Relaxed point defects in Ca3AlAs3 (Pnma)

Each is one defect in a periodic cell, named by the atoms that it adds and removes. Nearby atoms may have rearranged, and its site needn't be the most stable one. Unless it was free, the lattice is the bulk crystal's, which may come from another functional.

One As vacancy (Al12As35Ca36, charge +3), relaxed in r2SCAN:
83
Lattice="12.2342 0 0 0 12.5806 0 0 0 13.4183" pbc="T T T"
Ca 4.388 1.046 0
Ca 7.909 7.337 0.018
Ca 0.842 1.048 1.454
Ca 0.841 5.26 1.472
As 10.974 7.337 1.546
Ca 0.843 9.415 1.473
As 3.126 3.134 1.635
As 11.001 3.13 1.602
As 3.125 11.538 1.635
As 11.002 11.542 1.601
As 3.128 7.335 1.654
As 6.642 1.048 1.991
As 6.617 5.223 2.004
As 6.617 9.451 2.006
Al 5.377 3.137 2.706
Al 5.394 7.337 2.707
Al 5.377 11.538 2.707
Ca 9.444 5.233 2.838
Ca 9.443 9.441 2.839
Ca 9.445 1.046 2.883
Ca 3.339 1.047 3.8
Ca 3.357 5.261 3.806
Ca 3.356 9.412 3.805
Al 11.495 3.149 4.028
Al 11.481 7.338 3.979
Al 11.495 11.526 4.028
As 0.512 5.264 4.704
As 0.513 9.41 4.705
As 0.556 1.047 4.753
As 9.228 3.145 5.047
As 9.22 7.336 5.003
As 9.228 11.526 5.048
As 4.807 3.133 5.197
Ca 6.946 5.249 5.241
As 4.857 7.336 5.162
Ca 6.947 9.427 5.243
As 4.806 11.536 5.196
Ca 6.93 1.048 5.279
Ca 1.772 3.293 6.514
Ca 1.77 11.381 6.515
Ca 10.444 1.046 6.672
Ca 10.395 5.273 6.694
Ca 1.843 7.336 6.697
Ca 10.395 9.398 6.693
Ca 5.465 3.297 8.122
Ca 5.344 7.339 8.117
Ca 5.47 11.377 8.12
As 7.378 1.051 8.221
As 7.464 5.296 8.239
As 7.465 9.38 8.238
As 3.003 5.142 8.398
As 3 9.534 8.396
As 11.823 3.123 8.628
As 11.822 11.55 8.63
As 11.771 7.336 8.705
Ca 8.976 3.183 9.507
Al 0.714 5.25 9.465
Al 0.712 9.421 9.466
Ca 8.974 11.49 9.506
Ca 8.964 7.338 9.609
Al 11.949 1.046 9.951
Ca 2.806 7.336 10.549
Al 6.91 1.048 10.625
Ca 2.675 3.184 10.636
Ca 2.674 11.484 10.64
Al 6.866 5.245 10.679
Al 6.865 9.428 10.678
As 5.609 3.107 11.326
As 5.609 11.57 11.322
As 5.623 7.337 11.388
As 9.31 1.047 11.613
As 9.114 5.23 11.753
As 9.113 9.447 11.754
As 1.184 1.046 11.851
As 1.265 5.278 11.898
As 1.265 9.393 11.9
Ca 11.403 7.335 12.039
Ca 11.377 3.292 12.182
Ca 11.378 11.376 12.181
Ca 7.915 3.135 13.407
Ca 4.328 5.252 13.408
Ca 4.329 9.421 13.409
Ca 7.913 11.541 13.407

One As vacancy (Al12As35Ca36, charge -1), relaxed in r2SCAN:
83
Lattice="12.2342 0 0 0 12.5806 0 0 0 13.4183" pbc="T T T"
Ca 4.323 1.046 0.008
Ca 7.924 3.136 0.015
Ca 4.32 5.211 0.019
Ca 7.955 7.339 0.043
Ca 4.323 9.46 0.016
Ca 7.92 11.54 0.013
Ca 0.819 1.049 1.306
Ca 0.809 5.248 1.453
As 10.952 7.338 1.544
Ca 0.812 9.427 1.452
As 11.031 3.125 1.568
As 11.036 11.55 1.566
As 3.082 3.109 1.697
As 3.142 7.337 1.653
As 3.083 11.56 1.695
As 6.65 1.049 2.003
As 6.633 5.205 2.027
As 6.632 9.47 2.029
Al 5.339 3.082 2.738
Al 5.417 7.336 2.707
Al 5.338 11.597 2.735
Ca 9.518 1.044 2.882
Ca 9.519 5.174 2.898
Ca 9.523 9.505 2.901
Ca 3.341 5.256 3.842
Ca 3.343 9.418 3.842
Ca 2.983 1.045 4.014
Al 11.51 7.337 4.006
Al 11.77 3.048 4.097
Al 11.793 11.627 4.095
As 0.526 5.336 4.706
As 0.533 9.329 4.708
As 9.275 3.114 5.035
As 9.211 7.336 5.027
As 9.29 11.557 5.036
As 4.799 3.101 5.159
As 4.886 7.334 5.152
As 4.806 11.57 5.158
Ca 6.97 1.049 5.293
Ca 6.949 5.207 5.264
Ca 6.95 9.471 5.262
Ca 10.663 1.047 6.532
Ca 1.763 3.314 6.674
Ca 10.441 5.237 6.664
Ca 1.781 7.337 6.681
Ca 10.445 9.434 6.662
Ca 1.766 11.359 6.667
Ca 5.262 3.144 8.112
Ca 5.28 7.339 8.115
Ca 5.264 11.531 8.11
As 2.908 1.047 8.218
As 7.308 1.051 8.266
As 7.346 5.239 8.252
As 7.348 9.442 8.252
As 3.004 5.271 8.411
As 3.006 9.406 8.411
As 11.722 3.163 8.696
As 11.707 7.338 8.716
As 11.726 11.511 8.691
Al 0.707 1.045 9.366
Al 0.722 5.262 9.435
Al 0.724 9.411 9.435
Ca 8.892 3.127 9.507
Ca 8.895 11.551 9.503
Ca 8.877 7.338 9.553
Ca 2.754 3.139 10.523
Ca 2.754 11.532 10.526
Ca 2.8 7.336 10.602
Al 6.824 1.047 10.698
Al 6.835 5.234 10.698
Al 6.834 9.442 10.696
As 5.577 3.142 11.419
As 5.622 7.337 11.441
As 5.577 11.535 11.418
As 9.102 1.048 11.716
As 9.103 5.228 11.729
As 9.103 9.451 11.726
As 1.239 1.046 11.804
As 1.247 5.234 11.875
As 1.246 9.438 11.875
Ca 11.382 3.146 12.004
Ca 11.391 7.334 12.003
Ca 11.382 11.521 12.004

One Ca vacancy (Al12As36Ca35, charge -1, atomic moments summing to 0.5 μB), relaxed in r2SCAN:
83
Lattice="12.2342 0 0 0 12.5806 0 0 0 13.4183" pbc="T T T"
Ca 4.27 1.046 0.006
Ca 7.902 3.145 0.025
Ca 7.917 7.342 0.026
Ca 7.903 11.535 0.024
Ca 0.828 5.234 1.396
Ca 0.827 9.446 1.402
As 10.967 7.339 1.533
As 10.989 3.13 1.562
As 3.083 3.186 1.583
As 3.083 11.484 1.594
As 10.99 11.549 1.561
Ca 0.975 1.051 1.678
As 3.113 7.335 1.658
As 6.617 1.042 2.01
As 6.598 9.465 2.049
As 6.596 5.196 2.053
Al 5.218 2.992 2.743
Al 5.395 7.332 2.693
Al 5.227 11.669 2.743
Ca 9.453 5.231 2.845
Ca 9.455 9.448 2.846
Ca 9.461 1.049 2.861
Ca 3.324 5.218 3.787
Ca 3.329 9.452 3.791
Al 11.494 3.126 4.011
Al 11.503 7.34 3.976
Al 11.497 11.555 4.009
As 0.491 1.051 4.716
As 0.505 5.244 4.691
As 0.509 9.435 4.686
As 9.212 3.156 5.039
As 9.232 7.338 5.028
As 9.216 11.519 5.039
As 4.795 3.09 5.18
As 4.841 7.332 5.159
As 4.797 11.575 5.183
Ca 6.93 1.045 5.261
Ca 6.952 5.221 5.257
Ca 6.951 9.454 5.256
Ca 1.894 3.059 6.587
Ca 1.903 11.625 6.579
Ca 10.443 1.048 6.697
Ca 10.448 5.238 6.703
Ca 1.815 7.339 6.681
Ca 10.452 9.439 6.702
Ca 5.293 7.339 8.13
Ca 5.297 11.541 8.15
Ca 5.296 3.136 8.153
As 7.386 5.241 8.248
As 7.385 9.441 8.249
As 7.395 1.051 8.255
As 3.027 1.051 8.42
As 3.005 5.23 8.363
As 3.004 9.451 8.361
As 11.747 3.134 8.684
As 11.731 7.339 8.69
As 11.75 11.545 8.683
Al 0.749 1.049 9.442
Al 0.734 5.226 9.398
Al 0.735 9.452 9.397
Ca 8.926 3.144 9.569
Ca 8.905 7.339 9.564
Ca 8.927 11.534 9.567
Ca 2.771 7.337 10.539
Ca 2.783 3.148 10.578
Ca 2.785 11.529 10.576
Al 6.864 1.05 10.698
Al 6.859 5.236 10.696
Al 6.859 9.441 10.698
As 5.621 3.144 11.407
As 5.612 7.339 11.4
As 5.621 11.535 11.409
As 9.121 1.049 11.755
As 1.238 5.249 11.842
As 9.117 5.241 11.752
As 1.243 9.429 11.843
As 9.118 9.439 11.751
As 1.271 1.048 11.897
Ca 11.426 3.115 12.034
Ca 11.403 7.338 11.982
Ca 11.429 11.556 12.035
Ca 4.344 5.247 13.416
Ca 4.34 9.424 13.415

One Al vacancy (Al11As36Ca36, charge -3), relaxed in r2SCAN:
83
Lattice="12.2342 0 0 0 12.5806 0 0 0 13.4183" pbc="T T T"
Ca 0.835 5.229 1.405
Ca 0.835 9.453 1.406
Ca 0.844 1.05 1.533
As 10.986 7.339 1.541
As 10.974 3.15 1.554
As 10.972 11.526 1.555
As 3.122 7.336 1.673
As 3.132 3.162 1.764
As 3.133 11.51 1.763
As 6.624 1.048 1.979
As 6.634 5.252 1.957
As 6.634 9.424 1.958
Al 5.411 3.157 2.722
Al 5.387 7.338 2.69
Al 5.411 11.519 2.723
Ca 9.448 1.048 2.855
Ca 9.455 5.24 2.852
Ca 9.455 9.438 2.852
Ca 3.351 5.236 3.894
Ca 3.351 9.44 3.894
Ca 3.385 1.047 3.962
Al 11.502 3.145 3.998
Al 11.514 7.339 3.986
Al 11.502 11.533 3.998
As 0.511 1.048 4.724
As 0.514 5.246 4.695
As 0.514 9.43 4.696
As 9.247 7.337 5.025
As 9.252 3.132 5.051
As 4.904 7.336 5.145
As 9.252 11.542 5.051
As 4.945 3.166 5.154
As 4.946 11.505 5.155
Ca 6.986 1.047 5.324
Ca 6.986 5.246 5.307
Ca 6.986 9.43 5.305
Ca 1.772 7.339 6.724
Ca 1.769 3.086 6.801
Ca 10.464 5.234 6.756
Ca 10.463 9.441 6.757
Ca 1.766 11.594 6.799
Ca 10.528 1.047 6.851
Ca 5.306 3.113 8.142
Ca 5.263 7.339 8.134
Ca 5.306 11.563 8.141
As 3.249 1.049 8.194
As 7.481 1.051 8.267
As 7.368 5.253 8.266
As 7.37 9.427 8.266
As 2.989 5.257 8.36
As 2.987 9.423 8.36
As 11.714 3.245 8.697
As 11.703 7.338 8.722
As 11.712 11.432 8.699
Al 0.674 5.241 9.383
Al 0.673 9.435 9.384
Ca 8.958 3.176 9.571
Ca 8.881 7.338 9.584
Ca 8.957 11.501 9.57
Ca 2.528 2.914 10.342
Ca 2.526 11.764 10.342
Ca 2.747 7.339 10.522
Al 6.845 1.047 10.686
Al 6.823 5.218 10.705
Al 6.823 9.456 10.705
As 5.531 3.133 11.37
As 5.581 7.337 11.403
As 5.531 11.542 11.37
As 9.103 1.049 11.764
As 1.271 5.223 11.844
As 9.098 5.24 11.761
As 9.097 9.44 11.76
As 1.27 9.454 11.845
Ca 11.511 3.038 11.94
Ca 11.512 11.636 11.942
Ca 11.429 7.337 11.977
As 1.399 1.05 12.166
Ca 4.146 1.046 13.387
Ca 7.875 3.137 13.391
Ca 4.24 5.191 13.353
Ca 7.891 7.339 13.403
Ca 4.24 9.482 13.352
Ca 7.874 11.54 13.392

One Al vacancy (Al11As36Ca36, charge -2, atomic moments summing to 0.5 μB), relaxed in r2SCAN:
83
Lattice="12.2342 0 0 0 12.5806 0 0 0 13.4183" pbc="T T T"
Ca 0.835 5.238 1.426
Ca 0.83 9.451 1.422
As 10.984 7.343 1.543
Ca 0.844 1.074 1.562
As 10.976 3.157 1.56
As 10.983 11.54 1.55
As 3.118 7.343 1.67
As 3.116 11.534 1.739
As 3.132 3.168 1.755
As 6.627 1.051 1.98
As 6.629 5.248 1.966
As 6.627 9.43 1.959
Al 5.407 3.156 2.727
Al 5.386 7.338 2.689
Al 5.407 11.529 2.708
Ca 9.449 1.054 2.857
Ca 9.452 5.245 2.855
Ca 9.455 9.444 2.851
Ca 3.349 5.24 3.891
Ca 3.352 9.435 3.882
Ca 3.379 1.058 3.95
Al 11.5 3.154 4.009
Al 11.51 7.344 3.991
Al 11.505 11.537 4.002
As 0.512 1.054 4.726
As 0.512 5.253 4.702
As 0.516 9.434 4.695
As 9.246 7.339 5.031
As 9.253 11.544 5.049
As 9.251 3.135 5.056
As 4.899 7.335 5.144
As 4.924 11.511 5.143
As 4.932 3.164 5.167
Ca 6.984 1.049 5.32
Ca 6.985 5.247 5.307
Ca 6.982 9.431 5.298
Ca 1.776 7.332 6.712
Ca 10.521 1.051 6.847
Ca 1.761 3.099 6.78
Ca 10.463 5.233 6.761
Ca 10.462 9.445 6.755
Ca 1.762 11.569 6.772
Ca 5.325 3.126 8.147
Ca 5.273 7.339 8.13
Ca 5.321 11.548 8.14
As 3.245 1.045 8.194
As 7.473 1.052 8.262
As 7.376 5.257 8.265
As 7.376 9.424 8.26
As 2.995 5.251 8.361
As 2.994 9.415 8.355
As 11.735 3.22 8.726
As 11.709 7.326 8.733
As 11.731 11.43 8.71
Al 0.681 5.231 9.387
Al 0.679 9.42 9.377
Ca 8.955 3.173 9.567
Ca 8.882 7.339 9.586
Ca 8.953 11.504 9.559
Ca 2.555 2.936 10.334
Ca 2.545 11.72 10.317
Ca 2.752 7.331 10.518
Al 6.842 1.048 10.682
Al 6.823 5.222 10.703
Al 6.821 9.459 10.7
As 5.533 3.135 11.37
As 5.583 7.341 11.402
As 5.529 11.546 11.369
As 9.099 1.047 11.763
As 9.096 5.236 11.765
As 9.095 9.437 11.76
As 1.275 5.199 11.858
As 1.273 9.453 11.852
Ca 11.459 11.603 11.937
Ca 11.462 3.047 11.965
Ca 11.41 7.328 11.986
As 1.415 1.01 12.159
Ca 4.243 9.479 13.346
Ca 4.202 1.069 13.391
Ca 7.871 3.138 13.398
Ca 4.246 5.201 13.354
Ca 7.885 7.339 13.41
Ca 7.872 11.541 13.395

One interstitial As atom (Al12As37Ca36, charge +3), relaxed in r2SCAN:
85
Lattice="12.2342 0 0 0 12.5806 0 0 0 13.4183" pbc="T T T"
Ca 7.921 7.339 0.004
Ca 0.691 1.049 1.301
Ca 0.74 5.258 1.39
Ca 0.738 9.423 1.39
As 10.903 3.148 1.498
As 10.897 7.338 1.531
As 10.901 11.528 1.497
As 3.038 3.154 1.582
As 3.039 11.52 1.586
As 3.049 7.339 1.662
As 6.566 1.05 2.006
As 6.53 5.2 2.102
As 6.53 9.479 2.106
Al 5.288 3.094 2.574
Al 5.288 11.587 2.578
Al 5.303 7.339 2.724
Ca 9.415 1.049 2.842
Ca 9.393 5.237 2.836
Ca 9.395 9.44 2.838
Ca 3.092 1.051 3.559
Ca 3.254 5.256 3.788
Ca 3.252 9.418 3.793
Al 11.433 3.156 3.942
Al 11.433 11.524 3.942
Al 11.456 7.338 3.959
As 0.386 1.046 4.641
As 0.458 5.233 4.67
As 0.456 9.438 4.668
As 9.179 3.158 5.014
As 9.199 7.337 5.015
As 9.179 11.514 5.015
As 4.816 3.127 5.236
As 4.797 7.333 5.166
As 4.821 11.545 5.235
Ca 7.025 1.051 5.311
Ca 6.992 5.301 5.333
Ca 6.987 9.377 5.328
As 3.812 1.045 6.211
Ca 1.651 11.465 6.649
Ca 10.379 1.047 6.679
Ca 1.657 3.21 6.653
Ca 10.399 5.25 6.698
Ca 1.779 7.337 6.679
Ca 10.399 9.424 6.699
Ca 5.266 7.339 8.146
As 7.346 1.052 8.259
Ca 5.352 3.217 8.256
As 7.376 5.271 8.266
As 7.376 9.41 8.264
As 2.966 9.452 8.349
Ca 5.352 11.46 8.255
As 2.967 5.225 8.35
As 3.133 1.045 8.6
As 11.694 3.151 8.676
As 11.704 7.337 8.677
As 11.696 11.524 8.676
Al 0.583 1.046 9.383
Al 0.701 5.262 9.409
Al 0.7 9.41 9.409
Ca 8.878 3.147 9.555
Ca 8.903 7.338 9.57
Ca 8.877 11.529 9.551
Ca 2.761 7.337 10.54
Ca 2.778 3.277 10.586
Ca 2.779 11.397 10.59
Al 6.844 1.049 10.708
Al 6.846 5.257 10.716
Al 6.846 9.421 10.717
As 5.606 3.158 11.424
As 5.59 7.34 11.434
As 5.607 11.52 11.424
As 1.319 1.048 11.712
As 9.119 1.049 11.723
As 9.101 5.246 11.752
As 9.1 9.434 11.752
Ca 11.372 3.174 11.949
As 1.213 5.267 11.86
As 1.213 9.406 11.859
Ca 11.366 7.336 11.982
Ca 11.374 11.496 11.951
Ca 4.283 1.047 13.295
Ca 7.93 3.138 13.409
Ca 4.285 5.285 13.386
Ca 4.289 9.393 13.389
Ca 7.931 11.539 13.409

One interstitial As atom (Al12As37Ca36, charge -1), relaxed in r2SCAN:
85
Lattice="12.2342 0 0 0 12.5806 0 0 0 13.4183" pbc="T T T"
Ca 4.337 1.035 0.009
Ca 7.945 3.144 0.004
Ca 4.335 5.253 0.009
Ca 4.291 9.439 0
Ca 0.786 9.444 1.38
Ca 0.865 1.073 1.452
Ca 0.872 5.231 1.45
As 10.997 3.156 1.576
As 3.151 3.145 1.681
As 3.119 7.329 1.686
As 11.121 7.277 1.74
As 3.113 11.545 1.688
As 11.104 11.614 1.727
As 6.652 1.042 2.004
As 6.657 5.251 2.008
As 6.593 9.439 2.03
Al 5.423 3.147 2.713
Al 5.382 7.338 2.713
Al 5.38 11.538 2.711
Ca 9.475 1.041 2.885
Ca 9.483 5.27 2.894
Ca 9.478 9.443 2.863
Ca 3.344 9.438 3.845
Ca 3.363 1.066 3.869
Ca 3.363 5.227 3.868
Al 11.545 3.151 4.021
Al 11.585 7.314 4.116
Al 11.574 11.578 4.101
As 0.58 1.105 4.808
As 0.58 5.193 4.814
As 0.563 9.448 4.807
As 9.261 3.149 5.048
As 9.272 7.335 5.118
As 9.269 11.548 5.114
As 4.907 3.145 5.158
As 4.87 7.331 5.159
As 4.869 11.541 5.158
Ca 6.97 1.044 5.293
Ca 6.972 5.251 5.291
Ca 6.947 9.44 5.254
Ca 10.501 1.091 6.712
Ca 1.817 3.145 6.746
Ca 10.495 5.207 6.718
Ca 1.838 7.334 6.716
Ca 10.495 9.443 6.731
Ca 1.836 11.542 6.715
Ca 5.244 3.149 8.128
Ca 5.256 7.321 8.104
Ca 5.253 11.558 8.101
As 7.302 1.108 8.248
As 7.31 5.196 8.242
As 7.287 9.446 8.17
As 3.013 1.061 8.424
As 3.016 5.228 8.42
As 3.032 9.438 8.384
As 11.721 3.144 8.748
As 11.771 7.325 8.711
As 11.773 11.543 8.712
Ca 8.881 7.264 9.347
Ca 8.89 11.634 9.337
Al 0.745 5.229 9.447
Al 0.771 9.434 9.426
Al 0.739 1.054 9.452
Ca 8.878 3.145 9.571
Ca 2.796 3.135 10.612
Ca 2.78 7.321 10.562
Al 6.671 9.443 10.552
Ca 2.78 11.543 10.568
Al 6.834 1.038 10.709
Al 6.832 5.249 10.696
As 9.034 9.467 11.131
As 5.619 3.146 11.449
As 5.562 7.329 11.405
As 5.564 11.542 11.423
As 9.117 1.022 11.711
As 9.112 5.265 11.701
As 1.243 1.044 11.893
As 1.257 5.226 11.889
As 1.331 9.429 11.854
Ca 11.402 3.137 12.009
Ca 11.419 7.331 11.962
Ca 11.403 11.487 11.994
Ca 7.893 7.378 13.347
As 9.929 9.341 13.342
Ca 7.938 11.446 13.357

One interstitial As atom (Al12As37Ca36, charge -3), loosely relaxed in r2SCAN:
85
Lattice="12.2342 0 0 0 12.5806 0 0 0 13.4183" pbc="T T T"
Ca 7.851 3.162 -0.001
Ca 7.829 11.535 0.21
Ca 0.857 1.072 1.45
Ca 0.81 5.245 1.404
As 10.984 3.162 1.539
As 10.984 7.329 1.543
Ca 0.857 9.417 1.454
As 3.138 11.535 1.636
As 11.141 11.534 1.623
As 3.028 3.207 1.653
As 3.029 7.282 1.652
As 6.485 1.322 1.789
As 6.487 9.166 1.776
As 6.628 5.244 1.981
Al 5.339 3.237 2.608
Al 5.341 7.255 2.607
Al 5.43 11.533 2.694
Ca 9.449 1.048 2.832
Ca 9.445 5.244 2.844
Ca 9.44 9.438 2.833
As 7.727 11.538 3.33
Ca 3.392 1.07 3.784
Ca 3.296 5.245 3.845
Ca 3.392 9.419 3.783
Al 11.521 3.154 3.985
Al 11.518 7.336 3.988
Al 11.643 11.532 4.069
As 0.609 1.134 4.696
As 0.496 5.246 4.727
As 0.614 9.354 4.698
As 9.251 3.141 5.031
As 9.249 7.344 5.033
As 4.857 3.168 5.127
As 4.858 7.321 5.125
Ca 6.928 0.995 5.221
Ca 6.939 5.249 5.228
Ca 6.935 9.501 5.229
As 4.666 11.531 5.219
As 9.606 11.528 5.356
Ca 10.593 1.122 6.733
Ca 1.843 3.137 6.674
Ca 10.421 5.243 6.698
Ca 1.844 7.352 6.675
Ca 10.604 9.364 6.733
Ca 1.821 11.534 6.665
Ca 5.297 3.141 8.096
Ca 5.294 7.347 8.095
Ca 5.268 11.535 8.13
As 7.397 5.247 8.212
As 7.364 1.044 8.255
As 7.361 9.449 8.259
As 3.001 1.056 8.413
As 2.997 5.244 8.377
As 3.002 9.435 8.414
As 11.735 3.153 8.723
As 11.736 7.332 8.723
As 11.778 11.531 8.781
Al 0.74 1.044 9.448
Al 0.727 5.242 9.413
Al 0.743 9.441 9.448
Ca 8.928 11.535 9.531
Ca 8.885 3.129 9.564
Ca 8.886 7.361 9.563
Ca 2.766 3.153 10.547
Ca 2.765 7.332 10.546
Ca 2.758 11.533 10.591
Al 6.839 1.031 10.703
Al 6.842 5.244 10.653
Al 6.838 9.458 10.706
As 5.588 3.169 11.338
As 5.588 7.32 11.336
As 5.59 11.536 11.426
As 9.106 5.245 11.705
As 9.097 1.031 11.761
As 1.228 5.243 11.847
As 9.098 9.46 11.76
As 1.242 1.069 11.886
As 1.243 9.417 11.888
Ca 11.375 3.138 12.007
Ca 11.374 7.343 12.012
Ca 11.386 11.531 12.079
Ca 4.274 1.111 13.393
Ca 4.315 5.244 13.401
Ca 7.851 7.328 13.413
Ca 4.269 9.377 13.391

One interstitial Al atom (Al13As36Ca36, charge +3), relaxed in r2SCAN:
85
Lattice="12.2342 0 0 0 12.5806 0 0 0 13.4183" pbc="T T T"
Ca 4.327 1.071 0.012
Ca 7.891 3.144 0.026
Ca 4.324 5.217 0.01
Ca 7.862 7.282 0.014
Ca 7.865 11.589 0.012
Ca 4.441 9.434 0.084
Al 10.774 9.436 0.075
Ca 0.857 1.071 1.395
Ca 0.857 5.221 1.395
As 10.919 7.41 1.445
As 10.914 11.46 1.444
As 10.961 3.145 1.527
Ca 1.096 9.437 1.58
As 3.1 3.144 1.685
As 3.148 7.338 1.685
As 3.149 11.53 1.684
As 6.625 1.052 2.027
As 6.623 5.239 2.024
As 6.652 9.436 2.042
Al 5.365 3.145 2.735
Al 5.41 7.327 2.756
Al 5.411 11.545 2.757
Ca 9.433 1.054 2.868
Ca 9.432 5.237 2.864
Ca 9.372 9.434 3.023
Ca 3.32 1.039 3.865
Ca 3.32 5.251 3.866
Ca 3.4 9.435 3.921
Al 11.47 3.146 3.967
Al 11.483 7.374 4.07
Al 11.483 11.499 4.071
As 0.468 1.019 4.631
As 0.467 5.271 4.63
As 0.519 9.436 4.7
As 9.21 3.145 5.017
As 9.223 7.334 5.051
As 9.223 11.534 5.052
As 4.822 3.143 5.165
As 4.855 7.327 5.199
As 4.855 11.539 5.199
Ca 6.914 1.069 5.3
Ca 6.915 5.221 5.301
Ca 6.905 9.435 5.371
Ca 10.421 1.079 6.707
Ca 1.817 3.147 6.693
Ca 10.423 5.21 6.707
Ca 1.796 7.342 6.741
Ca 1.798 11.532 6.743
Ca 10.415 9.434 6.756
Ca 5.259 3.146 8.109
As 7.318 1.059 8.249
As 7.318 5.234 8.249
Ca 5.229 7.315 8.168
Ca 5.228 11.552 8.169
As 7.332 9.436 8.331
As 2.995 1.038 8.389
As 2.991 5.258 8.389
As 2.895 9.436 8.555
As 11.714 3.146 8.679
As 11.678 7.3 8.688
As 11.679 11.574 8.689
Al 0.748 1.084 9.393
Al 0.745 5.208 9.395
Al 0.564 9.436 9.448
Ca 8.871 3.146 9.531
Ca 8.833 7.288 9.518
Ca 8.833 11.581 9.518
Ca 2.824 3.147 10.54
Al 6.793 1.072 10.684
Al 6.791 5.216 10.682
Ca 2.696 7.362 10.667
Al 6.716 9.435 10.715
Ca 2.696 11.509 10.669
As 5.587 3.144 11.443
As 5.572 7.339 11.446
As 5.571 11.531 11.446
As 9.05 1.074 11.723
As 9.049 5.22 11.725
As 9.178 9.435 11.675
Ca 11.373 7 11.762
Ca 11.373 11.868 11.758
As 1.278 1.118 11.86
As 1.28 5.175 11.861
Ca 11.375 3.148 11.977
As 0.841 9.435 11.981

As in place of one Ca atom (Al12As37Ca35, charge +1), relaxed in r2SCAN:
84
Lattice="12.2342 0 0 0 12.5806 0 0 0 13.4183" pbc="T T T"
Ca 4.251 1.049 0.028
Ca 4.399 5.274 0.005
Ca 7.931 7.341 0.03
Ca 4.404 9.409 0.004
As 0.482 1.048 1.081
Ca 0.931 5.265 1.398
Ca 0.934 9.423 1.395
As 11.163 3.004 1.534
As 11.031 7.344 1.546
As 11.161 11.681 1.53
As 3.167 3.227 1.619
As 3.172 11.452 1.623
As 3.173 7.341 1.677
As 6.628 1.051 1.99
As 6.689 5.234 2.028
As 6.693 9.446 2.027
Al 5.377 3.144 2.72
Al 5.438 7.34 2.73
Al 5.381 11.537 2.722
Ca 9.516 5.228 2.841
Ca 9.516 9.458 2.837
Ca 9.436 1.051 2.862
Ca 3.099 1.05 3.608
Ca 3.349 5.246 3.859
Ca 3.349 9.435 3.862
Al 11.511 7.342 4.002
Al 11.569 3.102 4.07
Al 11.568 11.581 4.07
As 0.512 5.238 4.708
As 0.511 9.444 4.712
As 0.485 1.05 4.91
As 9.248 3.151 4.971
As 9.227 7.34 4.991
As 9.247 11.528 4.971
As 4.787 3.092 5.153
As 4.879 7.338 5.164
As 4.791 11.583 5.153
Ca 6.877 1.051 5.253
Ca 6.925 5.215 5.258
Ca 6.926 9.464 5.259
Ca 10.349 1.049 6.74
Ca 1.834 3.135 6.732
Ca 10.406 5.26 6.706
Ca 1.811 7.342 6.713
Ca 10.404 9.422 6.706
Ca 1.833 11.55 6.731
Ca 5.286 3.158 8.142
Ca 5.296 7.34 8.121
Ca 5.288 11.521 8.141
As 7.372 1.053 8.238
As 7.384 5.248 8.245
As 7.385 9.438 8.246
As 2.998 5.247 8.405
As 2.998 9.439 8.404
As 2.95 1.052 8.579
As 11.699 3.156 8.734
As 11.712 7.341 8.69
As 11.7 11.528 8.736
Al 0.633 1.051 9.412
Al 0.721 5.26 9.424
Al 0.721 9.422 9.423
Ca 8.877 3.151 9.573
Ca 8.897 7.341 9.575
Ca 8.878 11.531 9.573
Ca 2.77 3.201 10.628
Ca 2.79 7.341 10.582
Ca 2.771 11.483 10.625
Al 6.844 1.051 10.686
Al 6.852 5.242 10.693
Al 6.852 9.438 10.693
As 5.607 3.146 11.391
As 5.63 7.339 11.408
As 5.607 11.536 11.389
As 9.12 1.052 11.747
As 9.113 5.237 11.765
As 9.111 9.447 11.766
As 1.219 5.264 11.866
As 1.222 9.421 11.865
As 1.275 1.052 12.013
Ca 11.375 3.183 11.967
Ca 11.389 7.342 11.995
Ca 11.377 11.495 11.966
Ca 7.843 3.127 13.392
Ca 7.842 11.557 13.392

As in place of one Ca atom (Al12As37Ca35, charge -1), relaxed in r2SCAN:
84
Lattice="12.2342 0 0 0 12.5806 0 0 0 13.4183" pbc="T T T"
Ca 7.914 3.146 0.022
Ca 7.9 7.337 0.016
Ca 7.913 11.53 0.023
Ca 0.814 5.238 1.396
Ca 0.814 9.44 1.397
As 10.957 3.146 1.541
As 10.958 7.338 1.524
As 10.957 11.531 1.541
As 3.066 3.194 1.598
As 3.111 7.334 1.646
As 3.064 11.477 1.596
Ca 0.935 1.049 1.674
As 6.659 1.049 1.982
As 6.574 5.19 2.043
As 6.574 9.481 2.042
Al 5.201 2.916 2.743
Al 5.414 7.336 2.672
Al 5.194 11.772 2.749
Ca 9.423 5.246 2.826
Ca 9.422 9.432 2.826
Ca 9.477 1.049 2.871
Ca 3.349 5.238 3.761
Ca 3.353 9.434 3.757
Al 11.445 3.156 3.989
Al 11.509 7.34 3.963
Al 11.446 11.521 3.989
As 3.72 1.035 4.428
As 0.333 1.048 4.674
As 0.515 5.237 4.669
As 0.52 9.439 4.67
As 9.179 3.179 5.041
As 9.241 7.337 5.025
As 9.181 11.497 5.04
As 4.853 7.333 5.144
As 4.832 3.118 5.239
Ca 6.975 9.416 5.248
As 4.849 11.541 5.243
Ca 6.979 1.047 5.277
Ca 6.973 5.255 5.25
Ca 1.918 2.998 6.554
Ca 1.928 11.685 6.55
Ca 10.417 1.048 6.695
Ca 10.469 5.236 6.69
Ca 1.825 7.339 6.671
Ca 10.471 9.441 6.687
Ca 5.278 7.335 8.117
Ca 5.299 3.138 8.234
As 7.373 5.238 8.243
As 7.369 9.439 8.244
Ca 5.299 11.535 8.236
As 7.384 1.049 8.261
As 2.997 5.218 8.351
As 2.995 9.461 8.352
As 3.036 1.051 8.45
As 11.754 3.129 8.67
As 11.728 7.339 8.675
As 11.753 11.547 8.668
Al 0.745 1.046 9.44
Al 0.732 5.226 9.385
Al 0.731 9.45 9.386
Ca 8.9 7.338 9.543
Ca 8.93 3.148 9.556
Ca 8.929 11.527 9.554
Ca 2.764 7.339 10.525
Ca 2.764 3.152 10.579
Ca 2.764 11.523 10.58
Al 6.865 1.047 10.708
Al 6.854 5.241 10.694
Al 6.853 9.432 10.696
As 5.612 3.143 11.413
As 5.601 7.336 11.396
As 5.612 11.531 11.414
As 9.122 1.048 11.74
As 9.111 5.243 11.739
As 9.11 9.435 11.739
As 1.231 5.251 11.837
As 1.23 9.424 11.838
As 1.259 1.048 11.902
Ca 11.42 3.12 12.023
Ca 11.392 7.335 11.97
Ca 11.419 11.552 12.024
Ca 4.242 1.047 13.405
Ca 4.333 5.252 13.405
Ca 4.337 9.42 13.408
